Relaxed crystal structures

Sn2Ge2O7 (C2), relaxed in r2SCAN:
{"group": "C2", "cell": {"a": 7.112, "b": 8.481, "c": 4.842, "beta": 99.86}, "sites": [["Sn", "2a", 0, 0, 0], ["Sn", "2a", 0, 0.4047, 0], ["Ge", "4c", 0.223, 0.6783, 0.4296], ["O", "2b", 0, 0.6134, 0.5], ["O", "4c", 0.1226, 0.1952, 0.2453], ["O", "4c", 0.1935, 0.015, 0.7385], ["O", "4c", 0.1991, 0.8444, 0.2121]]}
